Relaxed point defects in NiSb23O37H5 (P1)

Each is one defect in a periodic cell, named by the atoms that it adds and removes. Nearby atoms may have rearranged, and its site needn't be the most stable one. Unless it was free, the lattice is the bulk crystal's, which may come from another functional.

Ni in place of one Sb atom (H10Ni3O74Sb45, charge +1), loosely relaxed in r2SCAN+rVV10:
132
Lattice="-7.7461 -11.082 -0.0222 3.8555 -5.5059 11.7497 -7.7733 11.1014 0.0639" pbc="T T T"
O -7.85 -2.127 0.029
Sb -5.823 1.202 0.102
Sb -13.643 1.293 0.055
H -3.17 -0.793 0.547
H -10.903 -1.005 0.552
H -12.841 -1.962 0.901
H -5.563 -1.958 1.009
O -5.298 -2.863 1.27
O -13.031 -2.818 1.348
O -10.167 -2.833 1.434
O -2.48 -2.77 1.411
O -6.32 -0.19 1.426
O -14.103 -0.032 1.447
O -9.291 0.076 1.4
O -1.486 0.112 1.368
H -3.439 -2.803 1.622
H -11.113 -2.926 1.683
Sb -0.133 -1.252 1.737
Sb -7.965 -1.264 1.864
Sb -7.73 -6.98 2.136
Sb -3.855 -6.831 2.135
Sb -7.748 4.122 2.164
Sb -3.859 4.248 2.204
H -4.9 -0.752 2.421
H -12.678 -0.673 2.391
O -9.222 2.812 2.448
O -9.211 -8.257 2.476
O -6.278 -8.287 2.478
O -2.373 -5.573 2.49
O -10.14 -5.549 2.542
O -5.318 -5.526 2.488
O -6.303 2.788 2.5
O -5.317 5.569 2.534
O -12.039 -0.868 3.104
O -4.271 -0.921 3.145
H -4.138 -1.887 3.211
H -11.941 -1.836 3.152
O -7.738 -10.372 3.934
Sb -2.02 -4.257 3.921
O -3.849 -3.51 3.932
O -7.767 0.708 3.911
Sb -9.6 1.509 3.912
Sb -1.82 1.501 3.942
Sb -5.911 -9.557 3.976
O -3.876 -7.602 3.987
O -7.695 -6.19 3.973
Sb -9.776 -4.26 4.007
Sb -5.669 -4.29 4.002
O -11.599 -3.494 3.974
Sb -5.935 1.523 4.005
O -7.713 4.884 3.998
O -3.895 3.475 4.055
Sb -5.672 6.801 4.057
O -9.22 -8.277 5.409
O -2.343 -5.538 5.441
O -9.257 2.821 5.388
O -6.288 -8.285 5.471
O -10.121 -5.56 5.495
O -5.259 -5.549 5.502
O -6.331 2.782 5.503
O -5.287 5.521 5.539
Sb -7.759 -6.987 5.801
Sb -3.784 -6.832 5.791
Sb -7.798 4.095 5.839
Sb -3.826 4.234 5.869
Sb -7.715 -1.205 6.027
Sb 0.034 -1.195 6.011
Sb -11.589 -1.421 6.069
Sb -3.813 -1.394 6.086
O -6.235 -10.984 6.379
O -13.053 -2.727 6.423
O -10.098 -2.723 6.393
O -5.279 -2.712 6.414
O -2.324 -2.711 6.368
O -9.212 0.077 6.383
O -6.245 0.115 6.371
O -1.442 0.096 6.409
O -7.842 2.21 7.749
O -3.787 -11.733 7.839
Sb -5.919 -9.686 7.817
Sb -1.838 -9.747 7.755
Sb -1.935 -3.981 7.832
O 0.024 -1.971 7.84
Sb -6.01 1.492 7.759
O -7.751 -8.912 7.851
Ni -3.843 -8.27 7.856
O -11.549 -4.776 7.91
O -3.751 -4.776 7.897
Sb -9.728 -3.971 7.886
Sb -5.583 -4.022 7.871
Sb 2.128 -4.039 7.866
O -7.72 -1.942 7.862
O -3.774 -0.658 7.93
Sb -1.83 1.357 7.862
Ni -3.909 2.821 7.957
O -5.306 -13.763 9.278
O -6.247 -10.965 9.285
O -9.219 0.135 9.324
O -1.435 0.098 9.339
O -6.326 0.238 9.254
O -2.285 -2.754 9.368
O -10.09 -2.695 9.37
O -5.272 -2.719 9.358
Sb -3.803 -12.521 9.659
Sb -3.764 -1.47 9.729
Sb 0.054 -1.221 9.669
Sb -7.699 -1.141 9.672
Sb -7.791 -7.011 9.884
Sb -3.892 4.41 9.898
Sb -3.825 -6.886 9.952
O 2.509 -5.346 10.146
O -1.808 -8.304 10.153
O -9.25 -8.306 10.267
O -6.307 -8.273 10.276
O 0.888 -7.979 10.305
O -10.087 -5.528 10.299
O -5.211 -5.507 10.26
O -2.167 -5.766 10.368
Ni -0.604 -6.991 10.474
Sb -6.105 1.763 11.547
Sb -1.91 -9.722 11.609
Sb 2.079 -4.108 11.641
O -3.807 -14.457 11.69
O -7.727 -10.422 11.744
O -0.053 -10.376 11.675
Sb -5.906 -9.611 11.684
O -7.812 -6.255 11.744
O 0.088 -5.824 11.66
Sb -5.629 -4.139 11.654
O -3.775 -3.495 11.708
Sb -1.821 1.408 11.699
O -4.063 3.578 11.688

Ni in place of one Sb atom (H10Ni3O74Sb45, charge -1, atomic moments summing to 1.9 μB), loosely relaxed in r2SCAN+rVV10:
132
Lattice="-7.7461 -11.082 -0.0222 3.8555 -5.5059 11.7497 -7.7733 11.1014 0.0639" pbc="T T T"
O -3.846 -4.928 -0.008
O -3.969 -0.852 0.052
Sb -13.692 1.211 0.064
Sb -9.784 6.952 0.092
H -3.2 -1.124 0.598
H -10.928 -0.972 0.563
H -12.846 -1.965 0.934
H -5.038 -2.049 0.956
O -9.277 0.003 1.323
O -10.171 -2.86 1.421
O -13.014 -2.828 1.376
O -5.453 -2.835 1.383
O -1.518 0.004 1.38
O -2.34 -2.808 1.469
O -14.141 -0.066 1.496
O -6.388 -0.03 1.456
H -11.116 -2.956 1.671
Sb -7.877 -1.307 1.775
Sb -0.156 -1.333 1.787
Sb -7.795 -6.97 2.12
Sb -3.838 -6.883 2.077
Sb -7.891 4.198 2.156
Sb -3.981 4.275 2.213
H -2.822 -3.194 2.283
O -10.019 5.402 2.29
O -9.257 -8.287 2.424
O -5.225 -5.504 2.439
H -12.697 -0.657 2.414
H -4.907 -0.591 2.365
O -6.349 -8.273 2.469
O -10.216 -5.555 2.529
O -9.235 2.77 2.469
O -6.379 2.925 2.568
O -5.38 5.647 2.551
H -3.868 -1.673 2.804
O -4.204 -0.787 3.018
H -11.87 -1.782 3.142
O -12.001 -0.818 3.082
O -3.424 -3.605 3.731
O -7.792 -10.355 3.946
O -7.831 -6.154 3.928
Ni -2.009 -4.888 3.938
Sb -5.305 -4.112 3.884
Sb -5.971 -9.531 3.968
O -3.771 -7.535 3.979
Sb -9.783 -4.288 3.992
O -11.587 -3.439 3.964
O -7.8 0.735 3.996
Sb -9.627 1.532 3.978
Sb -1.871 1.535 3.952
Sb -6 1.622 4.021
O -7.971 5.07 3.997
Sb -5.674 6.922 4.046
O -3.931 3.524 4.064
O -9.226 -8.249 5.395
O -6.33 -8.2 5.391
O -5.134 -5.437 5.407
O -6.384 2.947 5.436
O -10.203 -5.534 5.505
O -9.223 2.803 5.455
O -5.357 5.617 5.514
O -2.241 -5.663 5.657
Sb -7.796 -6.929 5.758
Sb -3.811 -6.835 5.843
Sb -7.893 4.216 5.849
Sb -3.948 4.277 5.891
Sb -3.739 -1.345 6.04
Sb -7.741 -1.106 6.016
Sb -0.007 -1.145 6.028
Sb -11.594 -1.373 6.088
O -5.216 -2.66 6.315
O -6.28 -10.916 6.375
O -13.09 -2.678 6.389
O -10.137 -2.7 6.409
O -2.272 -2.637 6.4
O -1.486 0.139 6.436
O -6.287 0.199 6.416
O -9.252 0.124 6.457
Sb -5.629 -3.967 7.745
Sb -1.85 -9.69 7.848
Sb -5.921 -9.638 7.836
Sb -1.988 -3.988 7.806
Sb 2.061 -3.978 7.825
O -7.711 -1.946 7.821
O 0.063 -1.928 7.846
O -3.86 -11.767 7.875
O -7.772 -8.866 7.852
Ni -3.884 -8.269 7.856
O -11.636 -4.73 7.893
O -3.815 -4.73 7.865
Sb -9.801 -3.994 7.867
O -3.839 -0.629 7.892
Sb -5.933 1.45 7.899
Sb -1.87 1.437 7.876
O -7.787 2.199 7.947
Ni -3.91 2.852 7.901
O -5.322 -13.81 9.318
O -6.283 -10.931 9.296
O -5.324 -2.72 9.286
O -2.333 -2.708 9.329
O -9.236 0.086 9.337
O -6.274 0.119 9.313
O -1.474 0.137 9.324
O -10.111 -2.718 9.368
Sb -7.731 -1.201 9.65
Sb -3.82 -12.55 9.684
Sb -3.838 -1.453 9.695
Sb 0.001 -1.175 9.669
Sb -0.037 -7.076 9.919
Sb -7.807 -6.999 9.886
Sb -3.917 -6.845 9.867
Sb -3.936 4.235 9.952
O -5.373 -5.535 10.189
O 2.399 -5.549 10.244
O -1.503 -8.369 10.29
O -9.255 -8.305 10.285
O -6.342 -8.27 10.267
O -10.192 -5.583 10.317
O -2.416 -5.616 10.288
O -6.331 2.795 10.416
Sb -5.68 -4.176 11.638
O -3.857 -14.533 11.685
O -7.75 -10.421 11.735
Sb -1.837 -9.719 11.713
Sb -5.922 -9.614 11.657
O -4.005 -7.637 11.685
Sb -2.072 -4.296 11.744
Sb 2.058 -4.191 11.685
O -3.856 -3.434 11.669
Sb -1.845 1.418 11.715
O -7.858 -6.265 11.76
O -3.941 3.452 11.771

Ni in place of one Sb atom (H10Ni3O74Sb45, charge -3, atomic moments summing to 1.7 μB), loosely relaxed in r2SCAN+rVV10:
132
Lattice="-7.7461 -11.082 -0.0222 3.8555 -5.5059 11.7497 -7.7733 11.1014 0.0639" pbc="T T T"
Sb -5.909 1.251 0.022
O -11.602 -4.877 0.057
O -11.655 -0.844 0.059
O -3.934 -0.762 0.074
Sb -13.481 1.463 0.064
Sb -1.605 1.507 0.179
H -10.847 -1.157 0.52
H -3.1 -0.933 0.567
H -5.05 -1.975 0.869
H -12.696 -1.941 0.913
O -5.317 -2.82 1.302
O -5.674 -8.121 1.377
O -10.07 -2.849 1.374
O -13.059 -2.742 1.374
O -9.228 0.013 1.363
O -6.358 -0.038 1.444
O -1.416 -0.031 1.412
O -2.469 -2.827 1.465
O -14.048 0.138 1.471
H -3.418 -2.939 1.695
Sb 0.092 -1.267 1.734
H -10.958 -2.993 1.754
Sb -7.853 -1.319 1.761
Sb -3.911 -6.956 1.966
O -8.837 -8.491 2.191
Sb -7.845 4.154 2.171
Sb -3.907 4.33 2.152
O -5.455 -5.752 2.42
H -12.545 -0.509 2.424
O -10.158 -5.554 2.523
O -2.332 -5.575 2.466
O -9.196 2.745 2.487
O -6.339 2.859 2.473
O -5.355 5.641 2.52
Ni -7.091 -7.47 2.605
H -5.132 -0.856 2.553
O -11.841 -0.804 3.034
H -11.878 -1.775 3.063
H -4.507 -2.092 3.343
O -4.774 -1.149 3.41
O -3.999 -3.699 3.846
Sb -1.76 1.539 3.754
O -3.932 -7.625 3.908
Sb -5.86 -4.528 3.931
Sb -2.125 -4.273 3.919
O -11.546 -3.491 3.933
Sb -6.045 -9.37 3.973
O -7.612 -6.128 4.024
Sb -9.726 -4.335 3.995
O -7.743 0.723 3.99
Sb -9.59 1.483 3.968
Sb -5.934 1.59 3.954
O -3.942 3.522 3.985
O -7.748 4.93 3.994
O -7.797 -10.518 4.121
Sb -5.631 6.867 4.081
O -9.214 -8.215 5.199
O -2.402 -5.581 5.438
O -9.24 2.831 5.404
O -6.333 2.861 5.43
O -10.185 -5.555 5.51
O -5.313 -5.62 5.512
O -5.305 5.543 5.531
O -6.345 -8.336 5.737
Sb -7.818 -6.953 5.806
Sb -3.83 -6.913 5.76
Sb -7.8 4.138 5.815
Sb -3.873 4.193 5.834
Sb -7.696 -1.124 6.042
Sb -0.05 -1.071 5.977
Sb -11.602 -1.377 6.101
Sb -3.869 -1.299 6.115
O -13.047 -2.734 6.388
O -10.126 -2.705 6.406
O -2.448 -2.675 6.391
O -5.345 -2.616 6.422
O -9.198 0.147 6.437
O -6.231 0.169 6.448
O -6.272 -11.019 6.486
O -1.547 0.13 6.51
Sb -5.98 -9.554 7.749
Sb -1.839 -9.665 7.808
Ni -3.855 -8.246 7.844
Sb -5.675 -3.953 7.842
Sb -2.026 -3.94 7.837
O -0.037 -1.948 7.827
O -3.786 -11.747 7.876
O -7.858 -8.887 7.892
O -3.852 -4.706 7.902
Sb -9.776 -3.966 7.898
Sb 2.075 -3.959 7.878
O -7.711 -1.906 7.865
Sb -5.917 1.474 7.906
O -7.768 2.226 7.864
Ni -3.907 2.877 7.905
O -11.615 -4.683 7.997
O -3.872 -0.624 7.985
Sb -1.927 1.397 7.97
O -5.363 -13.676 9.259
O -6.329 -10.846 9.295
O -10.041 -2.605 9.322
O -5.35 -2.699 9.376
O -2.371 -2.715 9.375
O -1.516 0.086 9.398
O -9.2 0.187 9.36
O -6.287 0.171 9.351
Sb 0.052 -1.18 9.636
Sb -3.805 -12.523 9.704
Sb -7.75 -1.162 9.689
Sb -3.889 -6.797 9.84
Sb -3.845 -1.446 9.779
Sb -7.901 -6.955 9.899
Sb 0.028 -6.938 9.933
Sb -3.93 4.384 9.905
O -1.459 -8.242 10.238
O -10.061 -5.656 10.216
O -5.331 -5.491 10.22
O -9.238 -8.369 10.274
O -6.356 -8.211 10.257
O -2.39 -5.556 10.285
O 2.399 -5.456 10.321
O -6.355 2.825 10.371
O -3.702 -14.507 11.412
Sb -5.916 -9.618 11.558
Sb -1.843 -9.638 11.59
O -0.009 -10.396 11.723
O -3.931 -7.606 11.659
Sb -5.677 -4.171 11.687
O -3.852 -3.412 11.705
O -3.92 3.512 11.723
Sb -1.852 1.442 11.762
Sb -5.956 1.505 11.791

Ni in place of one Sb atom (H10Ni3O74Sb45, charge -2, atomic moments summing to 1.1 μB), loosely relaxed in r2SCAN+rVV10:
132
Lattice="-7.7461 -11.082 -0.0222 3.8555 -5.5059 11.7497 -7.7733 11.1014 0.0639" pbc="T T T"
O -3.967 -0.859 0.047
Sb -13.707 1.191 0.082
Sb -9.779 6.887 0.169
H -3.221 -1.164 0.608
H -10.946 -0.95 0.567
H -12.865 -1.977 0.947
H -5.01 -2.045 0.911
O -9.298 0.012 1.308
O -10.18 -2.863 1.421
O -12.999 -2.849 1.382
O -5.428 -2.825 1.35
O -6.401 -0.023 1.445
O -1.522 0.004 1.402
O -2.339 -2.796 1.469
O -14.158 -0.083 1.516
H -11.128 -2.962 1.659
Sb -0.182 -1.36 1.829
Sb -7.892 -1.287 1.756
Sb -7.776 -6.969 2.118
Sb -3.761 -6.831 2.076
Sb -7.844 4.205 2.137
O -9.96 5.503 2.089
Sb -3.967 4.268 2.218
H -2.758 -3.168 2.31
O -9.252 -8.278 2.431
O -5.207 -5.503 2.418
H -12.722 -0.67 2.427
H -4.945 -0.643 2.366
O -6.352 -8.286 2.471
O -10.213 -5.552 2.531
O -9.226 2.81 2.464
O -6.346 2.904 2.55
O -5.372 5.636 2.552
H -3.935 -1.733 2.89
H -11.871 -1.787 3.145
O -12.01 -0.824 3.082
O -4.267 -0.829 3.05
O -3.437 -3.57 3.727
O -7.82 -6.163 3.927
Ni -2.029 -4.967 3.916
Sb -5.288 -4.111 3.875
O -7.79 -10.348 3.95
Sb -5.961 -9.536 3.972
O -3.703 -7.501 3.987
Sb -9.789 -4.283 3.993
O -11.595 -3.44 3.96
O -7.818 0.772 4.001
Sb -1.868 1.538 3.956
Sb -9.636 1.603 3.996
Sb -5.998 1.613 4.025
O -7.98 5.001 3.985
Sb -5.694 6.926 4.033
O -3.915 3.517 4.063
O -9.228 -8.243 5.398
O -6.341 -8.218 5.396
O -5.109 -5.425 5.417
O -6.36 2.94 5.441
O -10.206 -5.53 5.505
O -9.221 2.85 5.49
O -5.354 5.619 5.5
Sb -7.786 -6.931 5.757
O -2.163 -5.558 5.828
Sb -3.728 -6.769 5.855
Sb -7.855 4.244 5.852
Sb -3.949 4.275 5.886
Sb -3.736 -1.361 6.027
Sb -0.012 -1.152 6.013
Sb -7.752 -1.097 6.025
Sb -11.602 -1.364 6.086
O -5.225 -2.654 6.332
O -6.279 -10.915 6.364
O -13.092 -2.674 6.383
O -10.147 -2.696 6.408
O -2.264 -2.624 6.418
O -1.478 0.147 6.424
O -6.296 0.203 6.414
O -9.259 0.141 6.468
Sb -1.97 -4.05 7.748
Sb -5.637 -3.973 7.748
Sb -5.923 -9.633 7.823
O -7.779 -8.865 7.849
Ni -3.892 -8.262 7.837
Sb 2.05 -3.969 7.819
O -7.735 -1.945 7.823
O 0.089 -1.918 7.832
O -3.874 -11.772 7.875
Sb -1.856 -9.668 7.864
O -11.645 -4.719 7.882
O -3.826 -4.735 7.884
Sb -9.806 -3.992 7.867
O -3.835 -0.625 7.88
Sb -5.927 1.439 7.906
Sb -1.878 1.432 7.867
Ni -3.911 2.86 7.907
O -7.78 2.192 7.96
O -5.332 -13.81 9.32
O -6.289 -10.924 9.289
O -5.326 -2.727 9.289
O -2.329 -2.729 9.311
O -9.253 0.08 9.332
O -6.274 0.098 9.297
O -1.476 0.138 9.316
O -10.13 -2.719 9.368
Sb -0.004 -1.179 9.65
Sb -3.834 -12.546 9.687
Sb -3.816 -1.473 9.676
Sb -7.736 -1.193 9.654
Sb -0.011 -7.101 9.911
Sb -7.828 -6.993 9.886
Sb -3.931 -6.856 9.851
Sb -3.952 4.218 9.974
O -5.387 -5.538 10.19
O -1.503 -8.377 10.268
O -9.265 -8.308 10.289
O -6.365 -8.264 10.272
O -10.207 -5.589 10.322
O -2.443 -5.628 10.293
O 2.39 -5.556 10.253
O -6.314 2.784 10.442
Sb -5.687 -4.159 11.625
O -3.865 -14.539 11.694
O -0.002 -10.453 11.685
O -7.746 -10.429 11.733
Sb -1.834 -9.72 11.702
Sb -5.921 -9.61 11.652
O -4.026 -7.639 11.679
Sb -2.081 -4.297 11.724
Sb 2.058 -4.206 11.695
O -3.862 -3.432 11.669
Sb -1.841 1.408 11.715
O -7.88 -6.264 11.764
O -3.919 3.462 11.799

Ni in place of one O atom (H10Ni3O73Sb46, charge +2, atomic moments summing to 1.9 μB), loosely relaxed in r2SCAN+rVV10:
132
Lattice="-7.7461 -11.082 -0.0222 3.8555 -5.5059 11.7497 -7.7733 11.1014 0.0639" pbc="T T T"
O -3.954 -0.85 0.043
H -3.172 -1.136 0.565
H -10.942 -0.927 0.554
H -5.066 -2.012 0.875
H -12.797 -1.948 0.901
O -5.267 -2.862 1.337
O -10.115 -2.872 1.423
O -12.942 -2.802 1.369
O -2.381 -2.827 1.438
O -6.44 -0.068 1.427
O -9.316 -0.013 1.368
O -1.486 0.025 1.412
O -14.105 0.007 1.471
H -11.078 -2.915 1.622
H -3.3 -2.991 1.742
Sb -7.928 -1.351 1.737
Sb -0.071 -1.27 1.823
Sb -7.774 -6.935 2.145
Sb -3.852 -6.841 2.14
Sb -7.804 4.144 2.155
Sb -3.872 4.285 2.189
O -9.212 -8.28 2.435
O -6.304 -8.238 2.446
O -5.29 -5.478 2.433
H -12.639 -0.63 2.41
O -2.361 -5.588 2.538
O -9.197 2.754 2.476
O -6.324 2.863 2.499
O -5.3 5.637 2.499
O -10.137 -5.551 2.6
H -5.353 -0.762 2.566
H -11.897 -1.814 3.123
O -12.002 -0.844 3.117
H -4.487 -1.886 3.266
O -5.015 -1.086 3.428
O -7.73 -10.357 3.919
Sb -5.906 -9.521 3.925
O -3.823 -3.503 3.913
Sb -1.808 1.515 3.949
O -3.897 -7.594 3.992
O -7.712 -6.158 3.976
Sb -5.652 -4.263 3.994
Sb -2 -4.27 3.995
Sb -9.795 -4.223 4.022
O -11.618 -3.437 4.034
Sb -9.576 1.533 4.011
Sb -5.851 1.661 4.004
O -7.722 4.946 3.986
Sb -5.706 6.848 4.018
O -7.696 0.754 4.126
O -3.929 3.54 4.053
O -6.297 -8.285 5.435
O -9.21 -8.232 5.361
O -9.231 2.911 5.373
O -5.266 -5.529 5.499
O -2.383 -5.532 5.504
O -6.294 2.889 5.505
O -5.343 5.582 5.522
O -10.195 -5.444 5.581
Sb -7.573 -0.905 5.745
Sb -7.739 -6.983 5.799
Sb -3.814 -6.871 5.832
Sb -7.789 4.169 5.836
Sb -3.893 4.276 5.886
Sb -11.789 -1.435 6.042
Sb -3.747 -1.366 6.021
Sb 0.019 -1.167 6.025
O -5.259 -2.651 6.318
O -6.173 -11.025 6.405
O -13.22 -2.749 6.395
O -2.314 -2.725 6.362
O -6.077 0.229 6.355
O -1.421 0.156 6.419
O -10.201 -2.653 6.532
O -9.142 0.141 6.452
Sb -5.665 -3.952 7.735
O -7.686 -1.801 7.704
Sb -5.866 -9.655 7.816
O -7.722 -8.909 7.847
Sb -9.91 -4.153 7.834
Sb 1.928 -4.065 7.817
Sb -2.005 -3.999 7.845
O 0.01 -1.96 7.849
Sb -5.834 1.569 7.792
O -3.805 -11.911 7.904
Ni -3.816 -8.265 7.861
O -11.753 -4.782 7.92
O -3.862 -4.678 7.928
Ni -9.576 -1.166 7.945
O -3.745 -0.644 7.87
Sb -1.832 1.419 7.878
O -7.698 2.268 7.88
Ni -3.814 2.893 7.901
Sb -1.749 -9.66 8.122
O -5.438 -2.51 9.24
O -5.455 -13.876 9.31
O -6.228 -10.971 9.276
O -10.141 -2.67 9.265
O -1.471 0.103 9.33
O -6.13 0.25 9.271
O -2.35 -2.732 9.352
Sb -7.258 -1.314 9.572
Sb -3.732 -1.37 9.69
Sb 0.033 -1.189 9.675
Sb -3.971 -12.678 9.785
Sb -3.951 -6.816 9.849
Sb -7.791 -7.007 9.872
Sb -0.002 -7.032 9.898
Sb -3.952 4.24 9.964
O -1.353 -8.501 10.22
O -5.376 -5.488 10.224
O -9.217 -8.319 10.292
O -6.3 -8.249 10.262
O -2.401 -5.644 10.284
O 2.357 -5.561 10.26
O -10.214 -5.54 10.278
O -6.255 2.862 10.356
O -3.868 -14.501 11.564
Sb -5.859 -9.607 11.635
O 0.135 -10.462 11.727
O -7.682 -10.425 11.733
Sb -1.715 -9.772 11.739
O -3.97 -7.665 11.658
O -7.865 -6.233 11.738
Sb -5.689 -4.166 11.714
Sb 2.037 -4.197 11.705
O -3.865 -3.429 11.667
Sb -1.78 1.412 11.742
Sb -5.837 1.518 11.749
Sb -9.82 -4.255 11.761
Sb -2.085 -4.312 11.751
O -3.944 3.486 11.802

Ni in place of one O atom (H10Ni3O73Sb46, charge +4, atomic moments summing to 1.9 μB), loosely relaxed in r2SCAN+rVV10:
132
Lattice="-7.7461 -11.082 -0.0222 3.8555 -5.5059 11.7497 -7.7733 11.1014 0.0639" pbc="T T T"
O -7.773 1.938 0.038
Sb -13.704 1.244 0.081
H -10.902 -1.281 0.428
H -3.239 -0.949 0.506
H -5.071 -1.978 0.808
O -10.152 -2.63 1.12
H -13.165 -1.912 1.187
O -5.365 -2.802 1.273
O -6.493 -0.033 1.329
O -1.581 0.074 1.339
O -2.491 -2.819 1.435
O -9.121 0.102 1.369
O -12.992 -2.839 1.461
O -14.082 -0.136 1.461
Sb -7.941 -1.518 1.618
H -3.438 -2.922 1.68
H -10.938 -2.843 1.665
Sb -0.204 -1.239 1.812
Ni -7.721 1.396 1.978
Sb -7.748 -6.937 2.119
Sb -3.895 -6.818 2.132
Sb -3.641 4.213 2.284
Sb -7.176 4.63 2.297
O -6.348 -8.292 2.436
O -5.384 -5.534 2.404
H -12.36 -0.554 2.384
O -9.367 -8.12 2.508
O -2.41 -5.571 2.502
O -10.156 -5.402 2.584
H -5.463 -0.738 2.603
O -6.494 2.803 2.655
O -5.385 5.512 2.684
O -11.608 -0.768 2.963
H -11.694 -1.716 3.168
H -4.638 -1.848 3.373
O -5.22 -1.062 3.499
O -7.803 -10.342 3.846
Sb -5.96 -9.553 3.938
Sb -5.744 -4.303 3.933
Sb -2.099 -4.226 3.94
O -3.937 -3.486 3.911
O -7.717 0.876 3.921
O -3.924 -7.591 3.96
O -7.737 -6.161 3.954
O -11.529 -3.403 3.977
Sb -1.866 1.53 3.959
Sb -9.724 -4.222 4.138
O -3.939 3.533 4.132
O -7.735 5.115 4.097
Sb -5.615 7.022 4.199
Sb -5.824 1.653 4.317
Sb -9.57 1.201 4.611
O -9.225 -8.279 5.399
O -6.325 -8.277 5.405
O -2.402 -5.53 5.443
O -9.207 2.957 5.362
O -10.115 -5.548 5.549
O -5.329 -5.518 5.453
O -6.324 3.015 5.613
O -5.284 5.651 5.595
Sb -7.772 -6.984 5.791
Sb -3.873 -6.824 5.774
Sb -7.839 4.266 5.907
Sb -7.342 -1.312 6.049
Sb -0.012 -1.182 6.032
Sb -3.871 4.314 5.978
Sb -11.586 -1.44 6.111
Sb -3.758 -1.281 6.075
O -6.289 -10.975 6.373
O -10.126 -2.767 6.402
O -13.085 -2.748 6.365
O -2.392 -2.685 6.363
O -5.443 -2.476 6.406
O -1.525 0.096 6.403
O -9.101 0.281 6.364
O -6.19 0.293 6.382
Ni -3.86 -8.304 7.726
O -3.865 -4.688 7.741
Sb -5.933 -9.645 7.788
O -7.786 -8.892 7.808
Sb -5.69 -3.975 7.803
Sb -2.022 -3.987 7.81
O -3.799 -11.799 7.866
Sb -1.828 -9.655 7.943
O -11.591 -4.766 7.91
Sb -9.761 -4.003 7.923
Sb 2.093 -4.046 7.853
O -0.018 -1.956 7.854
O -7.721 -1.922 7.859
O -3.812 -0.672 7.947
Sb -1.877 1.403 7.851
O -7.765 2.223 7.938
Ni -3.87 2.845 7.942
Sb -5.906 1.494 8
O -5.297 -13.833 9.307
O -6.274 -10.918 9.289
O -9.212 0.073 9.337
O -6.237 0.09 9.331
O -1.471 0.147 9.331
O -5.344 -2.753 9.351
O -2.402 -2.818 9.414
O -10.075 -2.713 9.408
Sb -3.807 -12.56 9.688
Sb -3.896 -6.906 9.694
Sb -3.861 -1.473 9.745
Sb -7.712 -1.201 9.701
Sb 0.004 -1.162 9.665
Sb -0.019 -7.068 9.815
Sb -7.787 -6.975 9.761
O -5.307 -5.551 10.001
Sb -3.886 4.251 9.971
O -6.321 -8.282 10.079
O -2.398 -5.664 10.099
O -1.485 -8.39 10.173
O 2.399 -5.555 10.203
O -9.228 -8.194 10.343
O -10.176 -5.538 10.324
O -6.344 2.757 10.326
Sb -5.925 -9.621 11.491
O -3.991 -7.679 11.518
Sb -5.851 -4.37 11.482
Sb -2.045 -4.336 11.503
Sb -1.823 -9.718 11.634
O -7.479 -6.115 11.59
Sb 2.061 -4.149 11.585
O -3.861 -14.506 11.712
O 0.019 -10.458 11.73
O -7.745 -10.368 11.738
O -0.183 -6.316 11.7
Sb -1.823 1.5 11.716
Sb -5.935 1.482 11.797
O -3.996 3.477 11.803
